Relaxed structures from a DFT study of the aqueous equilibrium [MoO2(OH)2(H2O)] + C6H6O3 ⇌ [MoO2(C6H5O3)(OH)(H2O)] + H2O; ligand, in any protonation state: maltolate

They can include metastable forms and fragments. Learned potentials proposed many of the starting structures.

A dissolved species (6 C, 8 H, 1 Mo and 7 O atoms, singlet), relaxed in B3LYP-D4 in a continuum of water:
22
pbc="F F F"
Mo 0.416 1.998 1.497
C -2.694 -0.96 -1.156
C -1.221 -0.817 -1.244
O -0.637 -1.589 -2.19
C 0.679 -1.59 -2.41
C 1.541 -0.812 -1.695
C 0.997 0.027 -0.688
O 1.656 0.818 0.071
C -0.424 0.003 -0.481
O -0.867 0.808 0.481
H -3.165 -0.656 -2.105
H -3.087 -0.335 -0.344
H -2.964 -2.012 -0.969
H 0.966 -2.273 -3.21
H 2.611 -0.837 -1.9
O 2.101 2.298 2.35
O 0.382 3.398 0.525
O -0.744 2.262 2.727
O 0.776 -0.096 2.669
H 2.351 1.672 3.05
H -0.045 -0.595 2.81
H 1.373 -0.712 2.213

A dissolved species (6 C, 6 H, 1 Mo and 6 O atoms, singlet), relaxed in B3LYP-D4 in a continuum of water:
19
pbc="F F F"
Mo 0.987 -2.52 0.715
C -1.846 1.692 1.003
C -0.83 1.273 0.007
O -0.606 2.166 -0.984
C 0.271 1.959 -1.966
C 1.02 0.82 -2.05
C 0.832 -0.154 -1.042
O 1.442 -1.285 -0.956
C -0.116 0.098 -0.003
O -0.214 -0.879 0.895
H -2.802 1.912 0.501
H -1.517 2.609 1.519
H -1.998 0.898 1.743
H 0.312 2.79 -2.67
H 1.729 0.677 -2.865
O -0.007 -3.158 2.201
O 0.817 -3.854 -0.331
O 2.592 -2.439 1.284
H -0.066 -2.605 3

A dissolved species (6 C, 8 H, 1 Mo and 7 O atoms, singlet), relaxed in B3LYP-D4 in a continuum of water:
22
pbc="F F F"
Mo -1.519 1.017 -1.774
C 1.596 1.541 2.147
C 0.907 0.328 1.645
O 1.155 -0.796 2.359
C 0.623 -1.98 2.049
C -0.215 -2.151 0.987
C -0.524 -1.013 0.195
O -1.285 -0.996 -0.832
C 0.068 0.245 0.559
O -0.251 1.268 -0.23
H 1.291 1.751 3.185
H 1.35 2.404 1.517
H 2.688 1.387 2.142
H 0.937 -2.768 2.734
H -0.633 -3.132 0.762
O -1.064 2.464 -2.561
O -2.134 -0.043 -3.238
O 0.587 0.191 -2.725
O -2.98 1.371 -0.966
H 1.364 0.542 -2.26
H 0.669 -0.774 -2.656
H -2.63 -0.854 -3.035

A dissolved species (6 C, 8 H, 1 Mo and 7 O atoms, singlet), relaxed in B3LYP-D4 in a continuum of water:
22
pbc="F F F"
Mo 1.836 -1.078 -1.364
C -2.964 0.126 -0.005
C -1.675 0.812 0.252
O -1.778 1.958 0.963
C -0.727 2.709 1.287
C 0.548 2.374 0.927
C 0.724 1.184 0.184
O 1.856 0.716 -0.219
C -0.425 0.402 -0.164
O -0.163 -0.679 -0.877
H -2.79 -0.815 -0.54
H -3.48 -0.086 0.945
H -3.626 0.767 -0.611
H -1.006 3.595 1.859
H 1.39 3.005 1.208
O 1.275 -2.825 -1.883
O 3.476 -1.257 -0.899
O 1.883 -0.346 -2.901
O 1.511 -1.986 0.871
H 1.309 -3.534 -1.219
H 0.651 -2.407 1.034
H 2.177 -2.633 1.152

A dissolved species with 12 outer waters (6 C, 32 H, 1 Mo and 19 O atoms, singlet), relaxed in B3LYP-D4 in a continuum of water:
58
pbc="F F F"
Mo -2.344 0.034 0.743
C 1.77 0.058 3.698
C 1.026 -1.075 3.094
O 1.603 -2.283 3.307
C 1.095 -3.42 2.829
C -0.043 -3.453 2.079
C -0.697 -2.222 1.809
O -1.749 -2.083 1.098
C -0.139 -1.019 2.366
O -0.813 0.096 2.091
H 1.815 -0.053 4.794
H 1.285 1.01 3.456
H 2.804 0.071 3.318
H 1.692 -4.29 3.103
H -0.428 -4.397 1.695
O -2.214 1.707 0.367
O -3.146 -0.663 -0.809
O -0.45 -0.248 -0.564
O -3.619 -0.055 1.881
H 0.369 0.197 -0.244
H -0.155 -1.094 -0.965
H -3.147 -1.638 -1.068
O -0.711 2.709 3.18
H -0.676 1.809 2.798
H -0.205 3.282 2.559
O 2.276 0.025 -2.39
H 3.169 0.112 -2.801
H 2.336 0.427 -1.499
O 0.653 4.431 1.46
H 0.501 4.049 0.568
H 1.613 4.385 1.588
O 0.836 -2.219 -1.972
H 1.489 -1.5 -2.177
H 1.337 -2.944 -1.572
O -0.085 3.05 -0.837
H 0.009 2.652 -1.741
H -0.871 2.606 -0.45
O -1.277 -2.515 -3.625
H -0.425 -2.492 -3.121
H -1.109 -3.033 -4.426
O -3.368 3.419 3.088
H -3.508 4.009 3.843
H -2.408 3.183 3.129
O 0.175 1.731 -3.234
H -0.631 1.161 -3.267
H 0.913 1.116 -3.024
O -2.122 0.152 -3.344
H -1.824 -0.751 -3.59
H -2.492 0.021 -2.445
O 4.724 0.224 -3.644
H 5.472 -0.062 -3.096
H 4.942 1.137 -3.891
O -3.105 -3.138 -1.686
H -2.452 -3.029 -2.422
H -2.666 -3.713 -1.041
O 1.761 1.22 0.094
H 1.21 2.011 -0.119
H 2.003 1.296 1.028

A dissolved species with 12 outer waters (6 C, 32 H, 1 Mo and 19 O atoms, singlet), relaxed in B3LYP-D4 in a continuum of water:
58
pbc="F F F"
Mo -2.008 -0.355 -1.095
C 1.599 0.697 2.265
C 0.371 -0.117 2.423
O 0.221 -0.674 3.648
C -0.807 -1.467 3.957
C -1.783 -1.784 3.06
C -1.688 -1.235 1.753
O -2.496 -1.45 0.79
C -0.583 -0.363 1.465
O -0.558 0.127 0.23
H 1.636 1.494 3.023
H 1.628 1.146 1.267
H 2.491 0.063 2.399
H -0.763 -1.821 4.988
H -2.604 -2.442 3.343
O -1.106 0.308 -2.41
O -3.192 -1.55 -1.884
O -0.615 -2.214 -1.186
O -3.126 0.887 -0.662
H 0.292 -2.079 -0.801
H -0.463 -2.587 -2.088
H -3.012 -2.441 -2.324
O -0.077 -0.7 -4.785
H 0.815 -0.345 -4.917
H -0.404 -0.261 -3.968
O 1.855 -1.941 -0.134
H 2.407 -2.704 -0.358
H 2.356 -1.156 -0.467
O 1.231 1.844 -2.32
H 0.394 1.337 -2.348
H 1.9 1.207 -1.982
O 3.945 2.428 0.217
H 3.091 2.923 0.167
H 4.161 2.345 1.172
O -0.232 -3.179 -3.724
H 0.53 -3.745 -3.913
H -0.088 -2.328 -4.214
O 4.723 2.163 2.897
H 4.457 2.925 3.434
H 4.271 1.41 3.309
O -0.302 3.593 1.844
H 0.154 3.244 2.623
H -1.147 3.082 1.798
O 1.523 3.665 -0.253
H 0.837 3.567 0.447
H 1.283 3.03 -0.969
O -2.675 2.218 1.786
H -2.855 1.778 0.93
H -3.426 2.814 1.922
O -5.459 -0.016 0.753
H -4.687 0.327 0.262
H -5.097 -0.771 1.243
O -2.821 -3.807 -3.156
H -1.88 -3.727 -3.444
H -2.844 -4.578 -2.568
O 3.183 0.239 -1.141
H 3.533 0.988 -0.581
H 3.914 -0.013 -1.725
